Relaxed structures from a DFT study of interstitial H near the interface of Al2O3 on GaN(0001)

They can include metastable forms and reference structures, such as a clean host or a free molecule. Learned potentials proposed many of the starting structures, and made any amorphous part.

A periodic cell (Al52Ga75H5N75O79, charge -1), relaxed in r2SCAN:
286
Lattice="11.4785 0 0 -0.4415 11.47 0 -0.3313 -0.3754 23.6772" pbc="T T T"
N 7.866 5.51 0.041
N 0.797 10.105 0.031
N 8.747 2.471 0.109
N 2.529 4.018 0.09
N 10.959 4.802 0.126
N 6.966 8.568 0.147
N 6.544 0.188 0.231
N 0.342 1.703 0.191
N 4.753 6.279 0.16
N 1.69 7.077 0.248
N 3.909 9.379 0.193
N 10.05 7.845 0.281
N 9.158 10.901 0.279
Ga 5.163 1.498 0.68
Ga 2.164 2.206 0.709
Ga 7.36 3.75 0.679
Ga 2.547 10.641 0.747
Ga 10.48 3.024 0.773
Ga 4.318 4.485 0.755
Ga 1.229 5.259 0.807
Ga 9.581 6.021 0.806
Ga 6.559 6.764 0.773
Ga 3.488 7.585 0.819
Ga 0.346 8.373 0.828
Ga 5.675 9.843 0.827
Ga 10.969 11.352 0.797
Ga 8.306 0.747 0.851
Ga 8.69 9.095 0.883
N 5.191 1.461 2.667
N 2.119 2.219 2.675
N 10.508 2.99 2.722
N 7.401 3.747 2.676
N 4.315 4.507 2.713
N 1.234 5.281 2.744
N 6.538 6.804 2.731
N 2.547 10.641 2.708
N 10.959 11.393 2.738
N 8.294 0.71 2.777
N 9.619 6.033 2.751
N 3.446 7.579 2.754
N 0.361 8.348 2.761
N 8.73 9.108 2.804
N 5.658 9.873 2.76
Ga 5.646 3.235 3.345
Ga 6.514 0.204 3.373
Ga 3.438 0.954 3.352
Ga 0.36 1.716 3.367
Ga 8.732 2.503 3.378
Ga 2.557 3.995 3.367
Ga 10.949 4.769 3.393
Ga 7.848 5.516 3.369
Ga 4.772 6.288 3.366
Ga 1.68 7.062 3.397
Ga 10.066 7.82 3.394
Ga 6.964 8.586 3.411
Ga 3.877 9.376 3.373
Ga 0.802 10.13 3.404
Ga 9.185 10.901 3.403
N 6.523 0.202 5.317
N 3.431 0.957 5.308
N 0.357 1.715 5.321
N 8.743 2.49 5.329
N 5.649 3.246 5.303
N 2.55 4.003 5.319
N 10.951 4.769 5.339
N 7.861 5.534 5.317
N 4.773 6.303 5.313
N 1.675 7.059 5.337
N 10.071 7.824 5.336
N 6.975 8.606 5.349
N 3.878 9.378 5.318
N 0.793 10.124 5.341
N 9.19 10.901 5.347
Ga 3.446 7.585 5.95
Ga -0.078 -0.066 5.998
Ga 8.291 0.701 5.971
Ga 5.194 1.468 5.961
Ga 2.114 2.227 5.989
Ga 10.513 2.986 5.986
Ga 7.412 3.76 5.971
Ga 4.317 4.518 5.952
Ga 1.234 5.276 6
Ga 9.624 6.042 5.984
Ga 6.543 6.812 5.963
Ga 0.354 8.337 5.993
Ga 8.757 9.106 5.983
Ga 5.644 9.89 5.97
Ga 2.553 10.646 5.98
N -0.066 -0.073 7.946
N 8.287 0.693 7.919
N 5.182 1.475 7.904
N 2.11 2.233 7.946
N 10.517 2.976 7.935
N 7.414 3.766 7.918
N 4.311 4.532 7.896
N 9.627 6.041 7.927
N 6.563 6.832 7.901
N 3.454 7.595 7.88
N 0.362 8.328 7.929
N 8.78 9.106 7.924
N 5.648 9.908 7.914
N 2.546 10.648 7.921
N 1.226 5.275 7.953
Ga 5.634 3.256 8.529
Ga 4.786 6.327 8.501
Ga 6.994 8.637 8.526
Ga 3.877 9.377 8.543
Ga 6.509 0.23 8.585
Ga 3.429 0.951 8.589
Ga 0.355 1.703 8.615
Ga 8.739 2.474 8.551
Ga 2.56 4.015 8.607
Ga 10.926 4.768 8.61
Ga 7.869 5.554 8.59
Ga 1.702 7.071 8.579
Ga 10.092 7.807 8.613
Ga 0.801 10.09 8.624
Ga 9.195 10.902 8.568
N 4.821 6.348 10.416
N 6.466 0.288 10.546
N 3.405 0.942 10.539
N 8.724 2.468 10.484
N 5.625 3.275 10.461
N 7.859 5.558 10.547
N 1.764 7.048 10.491
N 7.007 8.693 10.453
N 3.881 9.392 10.478
N 9.205 10.921 10.505
N 0.345 1.686 10.591
N 2.581 4.007 10.58
N 10.873 4.733 10.562
N 10.086 7.784 10.554
N 0.809 10.039 10.564
Ga 10.463 2.948 11.147
Ga 7.397 3.755 11.053
Ga 4.369 4.598 11.076
Ga 6.55 6.886 11.09
Ga 3.501 7.598 11.084
Ga 8.799 9.135 11.08
Ga 5.644 9.938 11.073
Ga -0.058 -0.15 11.198
Ga 8.277 0.694 11.192
Ga 5.106 1.567 11.211
Ga 2.111 2.211 11.216
Ga 1.152 5.265 11.217
Ga 2.542 10.61 11.183
Ga 9.623 6.051 11.347
Ga 0.369 8.161 11.375
O 0.344 6.504 12.532
H 8.295 0.618 12.728
O 6.626 7.426 12.847
O 7.275 3.356 12.878
O 4.819 4.857 12.901
O 3.887 7.514 12.9
O 9.068 9.063 12.934
O 5.366 9.986 12.894
O 4.607 2.123 13.013
O 1.226 4.163 12.968
H 0.191 8.728 12.964
O -0.328 11.04 13.038
O 1.872 1.743 13.104
O 10.311 2.802 13.074
O 2.608 10.777 13.07
O 8.982 6.145 13.153
Al 8.193 7.726 13.693
Al 5.616 3.424 13.768
Al 5.323 8.362 13.804
Al 0.508 2.743 13.858
Al 8.683 2.895 13.886
Al 0.904 5.616 13.892
Al 4.022 6.072 13.937
Al 10.532 9.594 13.963
Al 4.169 10.81 13.955
Al 1.613 -0.026 14.105
Al 3.074 2.381 14.386
O 8.571 1.373 14.822
O 2.404 6.052 14.753
O 0.191 1.166 14.948
Al 9.32 5.742 14.906
O 6.958 8.638 14.878
O 5.484 0.49 14.98
O 4.166 3.712 14.997
O -0.384 5.22 14.97
O 4.281 9.388 14.995
O 5.076 6.866 15.067
O 9.545 7.62 15.12
O 3.027 0.754 15.244
O 8.914 4.024 15.175
O 0.636 9.989 15.193
O 9.4 10.341 15.216
O 6.605 2.995 15.257
Al 10.042 0.594 15.422
O 1.56 3.064 15.362
Al 6.949 1.198 15.61
O 7.487 5.937 15.715
Al 7.937 9.664 15.955
Al 6.481 7.33 16.137
Al 7.442 4.226 16.318
Al 4.445 0.837 16.504
Al 2.33 6.481 16.489
Al 0.685 2.031 16.64
O 7.227 11.115 16.57
Al 4.326 4.007 16.733
Al -0.246 5.071 16.71
O 2.469 8.251 16.716
Al 4.016 9.132 16.667
Al 0.946 9.289 16.799
O 10.39 1.323 16.963
O 9.661 5.853 17.031
Al 9.59 7.637 16.99
O 0.738 6.391 17.102
O 7.948 8.323 17.125
O 6.095 1.423 17.223
O 3.813 2.401 17.28
O 5.91 4.518 17.412
O 3.241 5.278 17.431
O 5.28 8.038 17.358
O 10.773 8.921 17.383
O -0.058 3.516 17.501
O 3.95 10.741 17.453
O 8.51 3.8 17.788
Al 9.591 2.453 18.039
Al 7.135 0.388 18.091
O 1.529 1.395 18.109
O 1.554 9.897 18.443
Al 9.038 5.369 18.712
O 8.48 1.209 18.778
Al 3.305 2.338 18.965
O 9.706 7.292 19.036
Al 5.056 7.678 19.075
Al 10.262 9.287 19.09
Al 1.523 -0.004 19.212
Al 5.882 4.641 19.223
O 2.123 3.693 19.331
O 8.679 10.137 19.346
Al 4.084 10.663 19.347
O 5.898 10.797 19.252
O -0.631 11.014 19.314
Al 0.302 3.482 19.406
O 10.704 4.977 19.435
Al 2.916 5.343 19.366
O 3.727 8.823 19.395
O 10.569 2.201 19.538
O 4.644 6.017 19.465
O 1.694 6.67 19.52
O 3.403 0.622 19.603
Al 1.929 8.475 19.635
Al 9.858 0.496 19.672
O 4.803 3.272 19.694
O 7.529 5.217 19.721
Al -0.18 6.689 19.791
Al 7.113 9.687 19.85
O 6.489 8.099 19.935
O 0.126 8.536 20.068
O 1.579 -0.254 21.137
O 0.539 3.645 21.317
O 3.043 5.133 21.31
O 3.979 10.631 21.321
O 9.321 0.634 21.412
O 6.733 2.097 21.353
O 5.808 4.778 21.54
O 10.79 6.332 21.545
O 2.039 8.685 21.467
O 3.397 2.296 21.565
Al 5.237 2.947 21.566
O 8.968 3.871 21.584
O 7.243 9.765 21.624
Al 3.168 0.47 21.675
Al 7.603 5.141 21.663
O 8.019 6.931 21.727
O 4.823 7.661 21.741
O 10.028 9.273 21.739
Al 0.472 9.611 21.754
Al 8.354 2.142 21.895
Al 2.235 3.654 21.884
Al 10.611 4.54 21.924
Al 6.629 8.081 21.886
Al 4.475 5.908 21.969
Al 3.66 9.02 22.018
Al 9.633 7.536 22.128
Al 8.763 10.485 22.138
H -0.01 1.308 22.846
H 6.247 -0.214 22.887
H 1.357 6.724 22.904
N 3.098 0.523 23.653
N 5.263 2.878 23.653

A periodic cell (Al52Ga75H5N75O79, net moment 1 μB), relaxed in r2SCAN:
286
Lattice="11.4785 0 0 -0.4415 11.47 0 -0.3313 -0.3754 23.6772" pbc="T T T"
N 7.871 5.501 0.032
N 0.8 10.092 0.028
N 8.749 2.459 0.101
N 2.534 4.008 0.084
N 10.962 4.79 0.117
N 6.971 8.558 0.141
N 6.547 0.177 0.222
N 0.344 1.691 0.183
N 4.757 6.268 0.154
N 1.692 7.066 0.244
N 3.912 9.37 0.181
N 10.053 7.835 0.285
N 9.161 10.889 0.28
Ga 5.167 1.488 0.666
Ga 2.166 2.196 0.7
Ga 7.365 3.741 0.665
Ga 4.322 4.475 0.747
Ga 2.551 10.631 0.737
Ga 8.308 0.736 0.843
Ga 10.482 3.013 0.761
Ga 1.231 5.248 0.798
Ga 9.585 6.007 0.797
Ga 6.563 6.754 0.762
Ga 3.491 7.576 0.808
Ga 0.351 8.362 0.826
Ga 5.677 9.832 0.817
Ga 10.973 11.341 0.79
Ga 8.691 9.084 0.88
N 5.194 1.45 2.655
N 2.121 2.209 2.668
N 10.512 2.98 2.712
N 7.405 3.736 2.665
N 4.317 4.498 2.707
N 1.236 5.272 2.738
N 9.622 6.022 2.746
N 6.539 6.794 2.722
N 3.446 7.57 2.745
N 2.549 10.63 2.7
N 10.963 11.382 2.732
N 8.297 0.699 2.77
N 0.364 8.339 2.76
N 8.732 9.097 2.801
N 5.658 9.863 2.753
Ga 3.441 0.944 3.336
Ga 5.649 3.223 3.326
Ga 6.516 0.193 3.359
Ga 0.362 1.705 3.353
Ga 8.736 2.493 3.362
Ga 2.558 3.984 3.354
Ga 10.951 4.756 3.381
Ga 7.849 5.506 3.352
Ga 4.772 6.281 3.351
Ga 1.683 7.052 3.387
Ga 10.068 7.81 3.383
Ga 6.964 8.575 3.397
Ga 3.878 9.365 3.362
Ga 0.805 10.121 3.395
Ga 9.188 10.892 3.39
N 6.527 0.191 5.309
N 3.433 0.946 5.295
N 0.358 1.703 5.31
N 8.751 2.479 5.317
N 5.652 3.233 5.287
N 2.549 3.993 5.312
N 10.953 4.757 5.334
N 7.858 5.525 5.303
N 4.768 6.299 5.304
N 1.674 7.051 5.334
N 10.073 7.816 5.332
N 6.975 8.596 5.339
N 3.875 9.366 5.314
N 0.794 10.116 5.339
N 9.195 10.89 5.337
Ga 5.195 1.457 5.942
Ga 7.417 3.746 5.943
Ga 4.323 4.509 5.921
Ga 6.54 6.803 5.942
Ga 3.442 7.577 5.945
Ga -0.077 -0.073 5.986
Ga 8.298 0.691 5.952
Ga 2.114 2.212 5.968
Ga 10.519 2.972 5.973
Ga 1.235 5.269 5.981
Ga 9.62 6.032 5.958
Ga 0.355 8.331 5.98
Ga 8.755 9.1 5.964
Ga 5.643 9.878 5.95
Ga 2.555 10.639 5.968
N -0.063 -0.08 7.941
N 8.303 0.681 7.903
N 5.184 1.461 7.888
N 2.107 2.215 7.93
N 10.529 2.963 7.935
N 7.425 3.75 7.891
N 4.321 4.523 7.865
N 9.618 6.032 7.907
N 6.551 6.823 7.886
N 3.437 7.587 7.894
N 0.357 8.327 7.932
N 8.775 9.102 7.913
N 5.641 9.89 7.897
N 2.545 10.644 7.917
N 1.228 5.273 7.952
Ga 6.523 0.212 8.542
Ga 8.747 2.463 8.532
Ga 5.646 3.246 8.494
Ga 2.579 3.993 8.544
Ga 7.854 5.538 8.548
Ga 4.779 6.312 8.482
Ga 6.989 8.626 8.504
Ga 3.872 9.376 8.535
Ga 3.431 0.948 8.581
Ga 0.363 1.685 8.625
Ga 10.916 4.761 8.572
Ga 1.687 7.07 8.567
Ga 10.076 7.799 8.574
Ga 0.802 10.098 8.603
Ga 9.204 10.892 8.564
N 5.645 3.269 10.417
N 4.793 6.335 10.405
N 7.002 8.676 10.435
N 6.502 0.256 10.487
N 3.406 0.952 10.538
N 8.748 2.467 10.47
N 2.605 3.999 10.509
N 10.888 4.761 10.545
N 7.826 5.545 10.509
N 1.707 7.054 10.546
N 10.079 7.767 10.527
N 3.862 9.393 10.479
N 9.229 10.903 10.509
N 0.362 1.661 10.626
N 0.814 10.044 10.566
Ga 7.402 3.734 11.046
Ga 1.232 5.248 11.011
Ga 5.647 9.931 11.046
Ga 10.482 2.948 11.131
Ga 4.389 4.57 11.058
Ga 6.526 6.88 11.061
Ga 3.498 7.601 11.08
Ga 8.785 9.125 11.075
Ga 8.291 0.682 11.163
Ga 5.168 1.532 11.15
Ga 2.135 2.243 11.224
Ga 0.349 8.262 11.235
Ga 2.548 10.638 11.202
Ga -0.059 -0.172 11.276
Ga 9.546 6.033 11.265
H 8.327 0.629 12.697
O 1.082 5.117 12.84
O 6.603 7.393 12.826
O 4.859 1.916 12.924
O 7.328 3.394 12.873
O 4.78 4.77 12.904
O 3.891 7.502 12.882
O 9.086 8.993 12.907
O 5.361 9.989 12.866
O 1.837 2.532 13.072
O 10.39 3.033 13.064
O 9.037 6.141 13.12
O 0.231 7.927 13.141
O -0.238 10.765 13.074
O 2.575 10.884 13.092
Al 5.609 3.306 13.731
Al 8.164 7.695 13.653
Al 0.48 3.671 13.784
Al 5.308 8.372 13.797
Al 8.733 2.91 13.871
Al 4.04 6.054 13.906
Al 4.196 10.884 13.907
Al 0.833 6.465 13.984
Al 10.591 9.263 14.028
Al 1.139 11.231 14.288
Al 2.779 2.482 14.596
O 8.633 1.341 14.741
O -0.316 5.223 14.797
O 2.458 6.157 14.761
Al 9.321 5.736 14.902
O 6.965 8.624 14.851
O 5.498 0.469 15.015
O 4.113 3.619 15.002
O 5.095 6.851 15.049
O 4.245 9.412 14.955
O 0.372 0.862 15.118
O 9.595 7.62 15.09
O 6.634 2.983 15.231
O 8.981 4.008 15.188
O 0.726 9.749 15.234
O 9.446 10.247 15.204
O 2.978 0.822 15.25
Al 10.117 0.508 15.352
O 1.29 3.224 15.406
Al 6.999 1.176 15.583
O 7.529 5.929 15.675
H 0.492 7.233 15.71
Al 7.961 9.642 15.935
Al 6.502 7.316 16.119
Al 7.469 4.209 16.303
Al 4.467 0.845 16.496
Al 2.467 6.456 16.501
O 7.248 11.099 16.542
Al 0.587 1.938 16.637
Al -0.183 4.931 16.575
Al 4.049 9.145 16.644
Al 4.384 3.958 16.733
O 2.547 8.198 16.831
O 10.302 1.353 16.873
O 9.765 5.815 16.946
Al 0.991 9.187 16.868
O 0.826 6.257 17.02
Al 9.606 7.597 17.006
O 7.965 8.28 17.087
O 6.129 1.433 17.203
O 3.812 2.379 17.288
O 5.31 8.044 17.337
O 5.949 4.515 17.391
O 3.296 5.217 17.431
O 10.803 8.855 17.417
O 3.95 10.745 17.439
O -0.115 3.47 17.532
O 8.52 3.808 17.776
Al 9.588 2.448 18.035
Al 7.146 0.374 18.07
O 1.491 1.371 18.094
O 1.564 9.871 18.473
Al 9.076 5.349 18.691
O 8.484 1.191 18.772
Al 3.319 2.335 18.982
O 9.703 7.213 18.991
Al 5.07 7.678 19.058
Al 10.271 9.283 19.1
Al 1.523 -0.014 19.208
Al 5.905 4.645 19.217
O 5.898 10.788 19.23
O 2.122 3.675 19.322
O 8.679 10.108 19.33
Al 4.082 10.654 19.342
O -0.634 10.998 19.305
Al 0.303 3.448 19.408
Al 2.935 5.315 19.372
O 4.657 6.016 19.446
O 3.742 8.812 19.409
O 10.566 2.168 19.537
O 10.712 4.945 19.464
O 1.687 6.642 19.472
O 3.394 0.613 19.591
Al 1.941 8.447 19.643
Al 9.854 0.479 19.674
O 4.81 3.279 19.676
O 7.553 5.208 19.707
Al -0.185 6.656 19.81
O 6.499 8.092 19.927
Al 7.109 9.687 19.852
O 0.116 8.495 20.067
O 1.577 -0.27 21.133
O 6.734 2.084 21.34
O 0.546 3.616 21.318
O 3.05 5.124 21.298
O 3.976 10.625 21.312
O 9.317 0.615 21.409
O 3.404 2.288 21.544
O 5.817 4.773 21.523
O 2.04 8.661 21.464
Al 5.246 2.941 21.56
O 8.969 3.853 21.579
Al 7.615 5.133 21.647
O 10.792 6.319 21.554
O 7.241 9.759 21.623
Al 3.166 0.46 21.671
O 8.027 6.924 21.72
O 4.832 7.649 21.737
O 10.029 9.261 21.732
Al 0.475 9.597 21.758
Al 8.354 2.127 21.887
Al 2.24 3.642 21.88
Al 10.614 4.519 21.911
Al 6.635 8.07 21.88
Al 4.484 5.899 21.965
Al 3.666 9.009 22.005
Al 9.636 7.526 22.137
Al 8.763 10.471 22.141
H -0.006 1.295 22.839
H 6.252 -0.225 22.878
H 1.355 6.716 22.9
N 3.099 0.515 23.644
N 5.266 2.87 23.642

A periodic cell (Al52Ga75H5N75O79, charge +1), relaxed in r2SCAN:
286
Lattice="11.4785 0 0 -0.4415 11.47 0 -0.3313 -0.3754 23.6772" pbc="T T T"
N 7.864 5.505 0.025
N 0.796 10.094 0.027
N 8.74 2.461 0.092
N 2.528 4.019 0.082
N 10.955 4.79 0.134
N 4.748 6.274 0.147
N 6.962 8.565 0.137
N 6.539 0.181 0.216
N 0.338 1.695 0.179
N 1.683 7.07 0.247
N 3.902 9.374 0.179
N 10.041 7.842 0.303
N 9.156 10.894 0.279
Ga 5.162 1.494 0.662
Ga 2.158 2.203 0.697
Ga 7.359 3.745 0.662
Ga 4.319 4.48 0.747
Ga 2.546 10.638 0.738
Ga 8.299 0.74 0.842
Ga 10.472 3.009 0.766
Ga 1.225 5.254 0.808
Ga 9.574 6.01 0.807
Ga 6.557 6.76 0.76
Ga 3.482 7.58 0.811
Ga 0.343 8.366 0.834
Ga 5.668 9.838 0.817
Ga 10.967 11.346 0.792
Ga 8.678 9.094 0.888
N 5.187 1.454 2.648
N 2.114 2.213 2.662
N 10.503 2.98 2.712
N 7.398 3.739 2.658
N 4.311 4.501 2.703
N 1.23 5.274 2.742
N 9.613 6.024 2.75
N 6.532 6.798 2.716
N 3.439 7.572 2.745
N 2.542 10.634 2.697
N 10.956 11.384 2.73
N 8.289 0.702 2.766
N 0.357 8.341 2.763
N 8.722 9.102 2.805
N 5.649 9.866 2.75
Ga 3.435 0.948 3.331
Ga 0.356 1.707 3.349
Ga 5.644 3.225 3.321
Ga 4.765 6.284 3.349
Ga 6.509 0.196 3.355
Ga 8.727 2.495 3.359
Ga 2.552 3.986 3.352
Ga 10.943 4.757 3.381
Ga 7.839 5.508 3.35
Ga 1.676 7.055 3.389
Ga 10.06 7.814 3.383
Ga 6.955 8.578 3.397
Ga 3.871 9.368 3.361
Ga 0.798 10.124 3.395
Ga 9.181 10.896 3.389
N 6.52 0.191 5.303
N 3.428 0.946 5.289
N 0.351 1.702 5.305
N 8.743 2.48 5.313
N 5.647 3.233 5.28
N 2.544 3.992 5.309
N 10.945 4.758 5.333
N 7.849 5.526 5.3
N 4.761 6.3 5.3
N 1.667 7.052 5.335
N 10.065 7.818 5.331
N 6.968 8.596 5.337
N 3.869 9.366 5.311
N 0.787 10.117 5.336
N 9.188 10.891 5.335
Ga 8.291 0.692 5.945
Ga 5.189 1.457 5.934
Ga 7.41 3.747 5.937
Ga 4.319 4.508 5.912
Ga 6.533 6.804 5.938
Ga 3.436 7.578 5.939
Ga 5.637 9.878 5.945
Ga -0.085 -0.073 5.98
Ga 2.107 2.209 5.958
Ga 10.511 2.97 5.965
Ga 1.228 5.269 5.974
Ga 9.611 6.034 5.95
Ga 0.347 8.332 5.975
Ga 8.747 9.102 5.961
Ga 2.549 10.64 5.961
N -0.07 -0.082 7.938
N 8.298 0.68 7.896
N 5.179 1.459 7.881
N 2.101 2.208 7.92
N 10.522 2.959 7.928
N 7.42 3.75 7.887
N 4.319 4.52 7.858
N 1.221 5.269 7.949
N 9.607 6.034 7.9
N 6.543 6.823 7.883
N 3.431 7.586 7.89
N 0.35 8.326 7.93
N 8.766 9.103 7.912
N 5.636 9.889 7.893
N 2.538 10.642 7.911
Ga 6.519 0.211 8.53
Ga 8.739 2.461 8.522
Ga 5.642 3.242 8.484
Ga 2.577 3.983 8.519
Ga 10.902 4.759 8.549
Ga 7.844 5.538 8.54
Ga 4.772 6.31 8.47
Ga 6.981 8.624 8.5
Ga 3.867 9.377 8.523
Ga 3.428 0.944 8.568
Ga 0.356 1.682 8.614
Ga 1.681 7.069 8.552
Ga 10.067 7.801 8.563
Ga 0.796 10.099 8.593
Ga 9.197 10.893 8.557
N 5.643 3.262 10.412
N 4.782 6.33 10.398
N 6.991 8.67 10.439
N 6.503 0.254 10.475
N 3.409 0.944 10.528
N 8.74 2.463 10.463
N 2.605 3.981 10.486
N 10.871 4.759 10.524
N 7.814 5.546 10.506
N 1.7 7.045 10.544
N 10.072 7.771 10.522
N 3.857 9.393 10.47
N 9.221 10.902 10.507
N 0.357 1.657 10.622
N 0.808 10.043 10.562
Ga 1.223 5.225 10.944
Ga 7.399 3.733 11.036
Ga 4.383 4.56 11.031
Ga 5.64 9.936 11.033
Ga 5.171 1.523 11.136
Ga 10.473 2.945 11.106
Ga 6.511 6.878 11.056
Ga 3.494 7.603 11.057
Ga 8.776 9.127 11.066
Ga 8.285 0.681 11.16
Ga 2.136 2.227 11.2
Ga 9.536 6.036 11.242
Ga 0.342 8.264 11.212
Ga 2.544 10.634 11.191
Ga -0.069 -0.177 11.271
H 8.317 0.633 12.695
O 1.081 5.031 12.777
O 6.561 7.379 12.839
O 4.885 1.877 12.925
O 7.334 3.405 12.87
O 4.777 4.754 12.886
O 3.9 7.525 12.867
O 9.057 8.993 12.905
O 5.354 10.021 12.858
O 1.855 2.481 13.068
O 10.393 3.026 13.055
O 9.029 6.16 13.11
O 0.228 7.905 13.134
O -0.257 10.745 13.075
O 2.564 10.885 13.084
Al 8.13 7.694 13.637
Al 5.618 3.292 13.717
Al 0.505 3.596 13.724
Al 4.056 6.061 13.849
Al 0.849 6.409 13.832
Al 5.287 8.419 13.779
Al 8.738 2.928 13.873
Al 4.191 10.938 13.893
Al 10.558 9.244 14.03
Al 1.13 11.204 14.27
Al 2.785 2.464 14.6
O 8.644 1.361 14.749
O 2.427 6.195 14.663
O -0.275 5.349 14.784
Al 9.356 5.778 14.875
O 6.935 8.616 14.852
O 4.241 9.441 14.946
O 5.51 0.486 15.026
O 4.123 3.598 14.991
O 0.385 0.846 15.124
O 5.01 6.817 15.113
O 9.63 7.652 15.082
O 2.987 0.807 15.249
O 6.663 3.008 15.225
O 9.037 4.044 15.179
O 0.718 9.708 15.219
O 9.432 10.25 15.211
Al 10.12 0.51 15.348
O 1.259 3.242 15.382
Al 7.01 1.194 15.59
O 7.555 5.957 15.664
Al 7.938 9.653 15.93
Al 6.485 7.312 16.12
Al 7.501 4.233 16.291
Al 2.656 6.479 16.369
Al 4.477 0.852 16.497
Al -0.157 4.891 16.507
O 7.24 11.111 16.545
Al 0.586 1.93 16.64
Al 4.056 9.176 16.638
Al 4.436 3.944 16.719
O 2.546 8.201 16.793
O 10.309 1.359 16.869
O 0.971 6.177 16.949
Al 1.01 9.228 16.866
O 9.844 5.844 16.951
Al 9.605 7.613 16.98
O 7.968 8.287 17.075
O 6.136 1.459 17.207
O 3.812 2.384 17.273
O 5.308 8.067 17.332
O 5.987 4.526 17.385
O 3.355 5.23 17.385
O 10.851 8.806 17.423
O 3.95 10.76 17.445
O -0.104 3.477 17.527
O 8.552 3.834 17.757
H 1.116 6.337 17.923
Al 9.597 2.458 18.031
Al 7.146 0.392 18.076
O 1.507 1.374 18.089
O 1.571 9.882 18.467
Al 9.087 5.365 18.683
O 8.491 1.208 18.765
Al 3.299 2.339 18.961
O 9.681 7.236 19.009
Al 5.073 7.698 19.057
Al 10.265 9.279 19.095
Al 1.524 -0.006 19.214
Al 5.916 4.658 19.215
O 5.898 10.803 19.233
O 2.113 3.697 19.284
O 8.679 10.117 19.311
O -0.631 10.998 19.281
Al 0.298 3.472 19.413
O 10.725 4.979 19.45
Al 2.978 5.294 19.361
O 4.663 6.034 19.425
O 1.641 6.634 19.356
O 3.731 8.816 19.391
Al 4.083 10.666 19.352
O 10.579 2.177 19.53
O 3.391 0.624 19.592
Al 1.936 8.466 19.637
Al 9.858 0.485 19.666
O 4.778 3.317 19.654
O 7.565 5.213 19.701
Al -0.256 6.682 19.88
O 6.501 8.107 19.92
Al 7.112 9.701 19.851
O 0.116 8.496 20.07
O 1.576 -0.279 21.125
O 6.729 2.107 21.312
O 0.545 3.646 21.311
O 3.035 5.155 21.273
O 3.962 10.623 21.304
O 9.315 0.621 21.398
O 3.393 2.307 21.532
O 5.809 4.786 21.504
O 2.037 8.637 21.452
Al 5.238 2.954 21.558
O 8.971 3.858 21.575
Al 7.612 5.139 21.649
O 10.766 6.322 21.589
O 7.242 9.769 21.619
Al 3.16 0.471 21.671
O 8.016 6.933 21.719
O 4.826 7.659 21.723
O 10.024 9.263 21.729
Al 0.472 9.597 21.77
Al 8.345 2.133 21.88
Al 2.236 3.663 21.887
Al 10.605 4.514 21.944
Al 6.629 8.083 21.88
Al 4.479 5.912 21.965
Al 3.658 9.01 22.009
Al 8.762 10.481 22.143
Al 9.61 7.54 22.166
H -0.017 1.298 22.835
H 6.247 -0.225 22.872
H 1.347 6.72 22.904
N 3.092 0.522 23.636
N 5.26 2.877 23.63
